Relaxed structures from a DFT study of H2O adsorbed on bare monoclinic ZrO2(001)

They can include metastable forms and reference structures, such as a clean host or a free molecule. Learned potentials proposed many of the starting structures, and made any amorphous part.

A slab (H2O65Zr32), relaxed in r2SCAN+rVV10 with the first 24 atoms held:
99
Lattice="10.2553 0 0 0 10.4642 0 0 0 27" pbc="T T F"
O 4.068 3.734 5
O 9.196 3.734 5
O 4.068 8.966 5
O 9.196 8.966 5
O 1.314 1.067 5.239
O 6.441 1.067 5.239
O 1.314 6.299 5.239
O 6.441 6.299 5.239
Zr 2.827 5.001 5.897
Zr 7.954 5.001 5.897
Zr 2.827 10.233 5.897
Zr 7.954 10.233 5.897
Zr 0.121 2.426 6.085
Zr 5.249 2.426 6.085
Zr 0.121 7.658 6.085
Zr 5.249 7.658 6.085
O 1.55 3.726 6.686
O 6.678 3.726 6.686
O 1.55 8.959 6.686
O 6.678 8.959 6.686
O 3.697 1.302 6.989
O 8.825 1.302 6.989
O 3.697 6.534 6.989
O 8.825 6.534 6.989
O 3.957 3.99 7.607
O 9.083 3.991 7.604
O 3.954 9.224 7.614
O 9.079 9.22 7.616
O 0.93 1.583 7.971
O 6.058 1.582 7.969
O 0.926 6.821 7.975
O 6.057 6.815 7.971
Zr 2.495 2.838 8.499
Zr 7.621 2.838 8.499
Zr 2.49 8.072 8.505
Zr 7.616 8.072 8.509
Zr 4.811 0.237 8.813
Zr 9.943 0.232 8.812
Zr 4.809 5.467 8.812
Zr 9.938 5.465 8.808
O 1.244 4.198 9.321
O 6.358 4.182 9.337
O 1.233 9.414 9.343
O 6.359 9.419 9.341
O 3.274 1.332 9.732
O 8.398 1.324 9.735
O 3.267 6.563 9.735
O 8.388 6.55 9.739
O 3.625 3.901 10.234
O 8.751 3.891 10.216
O 3.612 9.133 10.25
O 8.737 9.116 10.255
O 0.522 1.032 10.643
O 5.659 1.054 10.65
O 5.649 6.281 10.649
O 0.507 6.261 10.664
Zr 7.227 5.011 11.147
Zr 2.077 4.987 11.16
Zr 2.075 10.227 11.175
Zr 7.207 10.227 11.174
Zr 4.41 2.408 11.476
Zr 9.515 2.388 11.467
Zr 4.388 7.626 11.482
Zr 9.515 7.614 11.503
O 0.853 3.605 11.966
O 5.963 3.681 12.022
O 0.819 8.879 12.017
O 5.94 8.895 12.012
O 8.052 1.245 12.382
O 2.95 1.25 12.362
O 2.903 6.483 12.372
O 8.028 6.483 12.387
O 8.345 3.939 12.907
O 3.2 3.935 12.951
O 3.179 9.171 12.995
O 8.313 9.167 12.986
O 0.208 1.494 13.288
O 5.352 1.554 13.322
O 0.165 6.755 13.348
O 5.294 6.765 13.314
Zr 1.673 2.777 13.853
Zr 6.757 2.901 13.884
Zr 6.763 8.036 13.891
Zr 1.602 8.058 13.903
Zr 4.088 0.232 14.071
Zr 9.177 0.239 14.082
Zr 9.155 5.42 14.128
Zr 3.993 5.498 14.074
O 0.525 4.162 14.678
O 5.484 4.195 14.744
O 5.594 9.418 14.749
O 0.41 9.424 14.754
O 2.838 1.475 14.977
O 7.986 1.552 15.022
O 2.778 6.769 14.998
O 7.918 6.756 14.988
O 8.104 4.021 15.692
H 8.297 3.052 15.854
H 7.368 4.346 16.229

A slab (H2O65Zr32), relaxed in r2SCAN+rVV10 with the first 24 atoms held:
99
Lattice="10.2553 0 0 0 10.4642 0 0 0 27" pbc="T T F"
O 4.068 3.734 5
O 9.196 3.734 5
O 4.068 8.966 5
O 9.196 8.966 5
O 1.314 1.067 5.239
O 6.441 1.067 5.239
O 1.314 6.299 5.239
O 6.441 6.299 5.239
Zr 2.827 5.001 5.897
Zr 7.954 5.001 5.897
Zr 2.827 10.233 5.897
Zr 7.954 10.233 5.897
Zr 0.121 2.426 6.085
Zr 5.249 2.426 6.085
Zr 0.121 7.658 6.085
Zr 5.249 7.658 6.085
O 1.55 3.726 6.686
O 6.678 3.726 6.686
O 1.55 8.959 6.686
O 6.678 8.959 6.686
O 3.697 1.302 6.989
O 8.825 1.302 6.989
O 3.697 6.534 6.989
O 8.825 6.534 6.989
O 3.955 3.991 7.597
O 9.085 3.989 7.606
O 3.952 9.219 7.614
O 9.081 9.226 7.613
O 0.931 1.578 7.967
O 6.06 1.579 7.968
O 0.932 6.81 7.971
O 6.055 6.82 7.973
Zr 2.496 2.833 8.494
Zr 7.626 2.834 8.499
Zr 2.488 8.073 8.51
Zr 7.62 8.071 8.504
Zr 4.82 0.227 8.813
Zr 9.937 0.239 8.814
Zr 4.811 5.464 8.804
Zr 9.935 5.465 8.814
O 6.375 4.201 9.316
O 1.227 9.421 9.338
O 6.361 9.406 9.35
O 1.216 4.159 9.35
O 3.267 1.315 9.735
O 8.404 1.33 9.73
O 3.253 6.537 9.74
O 8.395 6.561 9.736
O 3.624 3.878 10.193
O 8.756 3.899 10.232
O 3.606 9.103 10.247
O 8.739 9.135 10.246
O 5.655 1.035 10.634
O 0.523 6.287 10.646
O 0.545 1.074 10.658
O 5.633 6.263 10.661
Zr 2.114 5.014 11.128
Zr 7.196 4.979 11.154
Zr 2.086 10.228 11.167
Zr 7.204 10.235 11.174
Zr 4.373 2.381 11.467
Zr 9.56 2.427 11.489
Zr 4.378 7.601 11.518
Zr 9.52 7.635 11.478
O 5.977 3.587 11.949
O 0.809 8.909 12.012
O 5.899 8.935 12.043
O 0.81 3.754 12.083
O 2.968 1.189 12.397
O 8.109 1.256 12.353
O 2.886 6.46 12.39
O 7.994 6.515 12.371
O 3.231 3.91 12.848
O 8.308 3.95 12.917
O 3.206 9.106 12.954
O 8.307 9.173 12.973
O 5.378 1.456 13.275
O 0.142 6.774 13.315
O 5.285 6.752 13.345
O 0.251 1.593 13.367
Zr 6.814 2.774 13.839
Zr 1.597 3.038 13.93
Zr 1.623 8.029 13.897
Zr 6.764 7.997 13.869
Zr 4.185 0.087 13.999
Zr 9.234 0.241 14.059
Zr 3.998 5.37 14.147
Zr 9.082 5.509 14.061
O 5.675 4.164 14.652
O 0.214 4.205 14.762
O 0.457 9.421 14.753
O 5.586 9.387 14.775
O 7.966 1.467 14.966
O 2.815 6.829 14.976
O 7.886 6.77 15.019
O 2.885 1.376 15.056
O 2.796 4.084 15.437
H 3.144 1.813 15.877
H 2.205 4.628 15.971

A slab (H2O65Zr32), relaxed in r2SCAN+rVV10 with the first 24 atoms held:
99
Lattice="10.2553 0 0 0 10.4642 0 0 0 27" pbc="T T F"
O 4.068 3.734 5
O 9.196 3.734 5
O 4.068 8.966 5
O 9.196 8.966 5
O 1.314 1.067 5.239
O 6.441 1.067 5.239
O 1.314 6.299 5.239
O 6.441 6.299 5.239
Zr 2.827 5.001 5.897
Zr 7.954 5.001 5.897
Zr 2.827 10.233 5.897
Zr 7.954 10.233 5.897
Zr 0.121 2.426 6.085
Zr 5.249 2.426 6.085
Zr 0.121 7.658 6.085
Zr 5.249 7.658 6.085
O 1.55 3.726 6.686
O 6.678 3.726 6.686
O 1.55 8.959 6.686
O 6.678 8.959 6.686
O 3.697 1.302 6.989
O 8.825 1.302 6.989
O 3.697 6.534 6.989
O 8.825 6.534 6.989
O 3.955 3.99 7.604
O 9.084 3.989 7.607
O 3.951 9.219 7.615
O 9.081 9.223 7.614
O 0.93 1.581 7.969
O 6.058 1.582 7.971
O 0.929 6.815 7.971
O 6.054 6.82 7.975
Zr 2.493 2.837 8.498
Zr 7.622 2.837 8.499
Zr 2.487 8.072 8.509
Zr 7.618 8.072 8.505
Zr 4.814 0.231 8.811
Zr 9.938 0.237 8.812
Zr 4.809 5.465 8.808
Zr 9.936 5.467 8.812
O 1.23 4.181 9.337
O 6.37 4.197 9.321
O 1.23 9.418 9.34
O 6.36 9.412 9.342
O 3.27 1.323 9.734
O 8.4 1.331 9.731
O 3.26 6.55 9.739
O 8.394 6.562 9.735
O 3.623 3.891 10.216
O 8.752 3.901 10.234
O 3.61 9.116 10.254
O 8.739 9.132 10.25
O 5.65 1.032 10.642
O 0.531 1.054 10.648
O 0.521 6.281 10.649
O 5.635 6.261 10.663
Zr 2.099 5.009 11.147
Zr 7.204 4.987 11.16
Zr 2.079 10.227 11.173
Zr 7.202 10.226 11.174
Zr 4.387 2.388 11.466
Zr 9.537 2.407 11.475
Zr 4.386 7.613 11.502
Zr 9.516 7.626 11.481
O 5.98 3.606 11.966
O 0.836 3.679 12.021
O 0.811 8.896 12.011
O 5.946 8.878 12.016
O 2.922 1.247 12.38
O 8.076 1.249 12.361
O 2.901 6.481 12.386
O 8.032 6.482 12.371
O 3.217 3.938 12.909
O 8.328 3.933 12.952
O 3.184 9.167 12.983
O 8.305 9.169 12.993
O 5.334 1.493 13.286
O 0.223 1.552 13.32
O 0.168 6.764 13.312
O 5.292 6.752 13.347
Zr 6.798 2.777 13.852
Zr 1.632 2.894 13.883
Zr 1.634 8.038 13.889
Zr 6.73 8.055 13.902
Zr 4.049 0.237 14.08
Zr 9.213 0.232 14.07
Zr 4.025 5.42 14.128
Zr 9.124 5.495 14.073
O 0.362 4.193 14.745
O 5.649 4.161 14.678
O 0.463 9.417 14.747
O 5.539 9.421 14.752
O 2.851 1.542 15.019
O 7.963 1.476 14.976
O 2.787 6.758 14.986
O 7.907 6.764 14.996
O 2.969 4.029 15.698
H 3.167 3.071 15.88
H 2.217 4.35 16.216

A slab (H2O65Zr32), relaxed in r2SCAN+rVV10 with the first 24 atoms held:
99
Lattice="10.2553 0 0 0 10.4642 0 0 0 27" pbc="T T F"
O 4.068 3.734 5
O 9.196 3.734 5
O 4.068 8.966 5
O 9.196 8.966 5
O 1.314 1.067 5.239
O 6.441 1.067 5.239
O 1.314 6.299 5.239
O 6.441 6.299 5.239
Zr 2.827 5.001 5.897
Zr 7.954 5.001 5.897
Zr 2.827 10.233 5.897
Zr 7.954 10.233 5.897
Zr 0.121 2.426 6.085
Zr 5.249 2.426 6.085
Zr 0.121 7.658 6.085
Zr 5.249 7.658 6.085
O 1.55 3.726 6.686
O 6.678 3.726 6.686
O 1.55 8.959 6.686
O 6.678 8.959 6.686
O 3.697 1.302 6.989
O 8.825 1.302 6.989
O 3.697 6.534 6.989
O 8.825 6.534 6.989
O 3.953 3.986 7.614
O 9.081 3.989 7.61
O 3.955 9.223 7.591
O 9.079 9.222 7.611
O 0.943 6.799 7.949
O 6.078 6.792 7.943
O 0.937 1.564 7.966
O 6.061 1.563 7.98
Zr 2.492 2.827 8.506
Zr 7.62 2.829 8.5
Zr 7.637 8.044 8.504
Zr 2.492 8.071 8.492
Zr 4.81 0.213 8.823
Zr 9.936 0.232 8.823
Zr 4.837 5.461 8.794
Zr 9.947 5.47 8.802
O 1.213 4.152 9.358
O 6.352 4.157 9.356
O 6.326 9.342 9.391
O 1.194 9.378 9.38
O 3.252 1.296 9.743
O 8.366 1.304 9.739
O 8.433 6.545 9.699
O 3.315 6.558 9.69
O 3.593 3.843 10.249
O 8.723 3.878 10.236
O 3.616 9.125 10.16
O 8.752 9.126 10.227
O 0.516 1.092 10.643
O 0.606 6.343 10.614
O 5.739 6.311 10.612
O 5.606 1.012 10.687
Zr 2.072 4.971 11.158
Zr 7.2 4.96 11.17
Zr 7.207 10.203 11.157
Zr 2.115 10.267 11.15
Zr 4.412 7.633 11.41
Zr 4.33 2.355 11.541
Zr 9.472 2.384 11.499
Zr 9.665 7.707 11.495
O 5.9 3.623 12.027
O 0.65 3.832 12.099
O 0.823 9.073 12.137
O 5.812 9.082 12.189
O 3.101 6.354 12.257
O 8.181 6.468 12.303
O 7.986 1.214 12.358
O 2.769 1.31 12.411
O 3.287 9.004 12.738
O 8.351 9.091 12.886
O 3.154 3.898 12.952
O 8.27 3.896 12.963
O 0.082 1.555 13.326
O 5.434 6.729 13.28
O 0.341 6.876 13.32
O 5.237 1.431 13.434
Zr 1.623 2.773 13.831
Zr 6.665 2.844 13.927
Zr 9.486 5.323 13.918
Zr 7.125 7.668 13.855
Zr 4.724 10.019 13.887
Zr 4.028 5.504 14.017
Zr 1.687 8.35 14.049
Zr 9.041 0.247 14.091
O 0.582 4.169 14.795
O 5.474 4.194 14.753
O 0.207 9.484 14.839
O 2.832 6.817 14.876
O 6.196 9.148 14.85
O 7.834 1.555 14.992
O 8.185 6.404 14.957
O 3.071 9.794 15.122
H 2.692 0.172 15.463
O 2.422 1.933 15.477
H 2.359 2.227 16.389

A slab (H2O65Zr32), relaxed in r2SCAN+rVV10 with the first 24 atoms held:
99
Lattice="10.2553 0 0 0 10.4642 0 0 0 27" pbc="T T F"
O 4.068 3.734 5
O 9.196 3.734 5
O 4.068 8.966 5
O 9.196 8.966 5
O 1.314 1.067 5.239
O 6.441 1.067 5.239
O 1.314 6.299 5.239
O 6.441 6.299 5.239
Zr 2.827 5.001 5.897
Zr 7.954 5.001 5.897
Zr 2.827 10.233 5.897
Zr 7.954 10.233 5.897
Zr 0.121 2.426 6.085
Zr 5.249 2.426 6.085
Zr 0.121 7.658 6.085
Zr 5.249 7.658 6.085
O 1.55 3.726 6.686
O 6.678 3.726 6.686
O 1.55 8.959 6.686
O 6.678 8.959 6.686
O 3.697 1.302 6.989
O 8.825 1.302 6.989
O 3.697 6.534 6.989
O 8.825 6.534 6.989
O 3.963 3.989 7.581
O 9.088 3.988 7.597
O 3.952 9.222 7.602
O 9.08 9.224 7.611
O 0.935 1.566 7.967
O 6.056 1.565 7.99
O 0.934 6.81 7.961
O 6.066 6.806 7.958
Zr 2.506 2.825 8.482
Zr 7.632 2.824 8.488
Zr 7.638 8.044 8.503
Zr 2.487 8.077 8.505
Zr 4.816 0.203 8.837
Zr 9.94 0.231 8.825
Zr 4.83 5.452 8.79
Zr 9.94 5.466 8.805
O 1.229 4.161 9.332
O 6.384 4.191 9.313
O 6.335 9.339 9.397
O 1.207 9.397 9.377
O 8.366 1.301 9.742
O 3.277 6.529 9.714
O 8.406 6.534 9.71
O 3.251 1.294 9.752
O 3.639 3.849 10.152
O 8.752 3.872 10.208
O 3.609 9.104 10.19
O 8.754 9.118 10.226
O 0.514 1.09 10.65
O 0.57 6.328 10.627
O 5.602 0.979 10.698
O 5.682 6.28 10.653
Zr 2.145 5.024 11.078
Zr 7.208 4.958 11.142
Zr 7.215 10.199 11.162
Zr 2.112 10.277 11.173
Zr 4.324 2.367 11.505
Zr 9.481 2.392 11.492
Zr 4.38 7.614 11.479
Zr 9.631 7.695 11.509
O 5.954 3.557 11.935
O 0.722 3.83 12.064
O 0.807 9.051 12.116
O 5.798 9.082 12.211
O 2.985 6.427 12.321
O 8.107 6.488 12.327
O 8.012 1.225 12.352
O 2.764 1.347 12.432
O 3.211 3.946 12.727
O 3.249 9.075 12.77
O 8.293 3.913 12.883
O 8.324 9.112 12.887
O 5.32 6.78 13.349
O 0.267 6.881 13.347
O 5.222 1.467 13.431
O 0.14 1.58 13.352
Zr 1.607 2.968 13.717
Zr 6.715 2.827 13.862
Zr 7.022 7.715 13.856
Zr 4.711 10.058 13.872
Zr 9.335 5.391 13.953
Zr 1.669 8.3 14.029
Zr 9.087 0.252 14.076
Zr 3.94 5.407 14.093
O 5.63 4.256 14.627
O 0.307 4.085 14.758
O 0.222 9.459 14.844
O 2.767 6.809 14.921
O 6.149 9.211 14.879
O 7.868 1.538 14.971
O 8.074 6.484 15.001
O 2.88 3.797 15.236
O 3.081 9.808 15.154
H 2.336 4.121 15.963
H 3.068 9.82 16.115
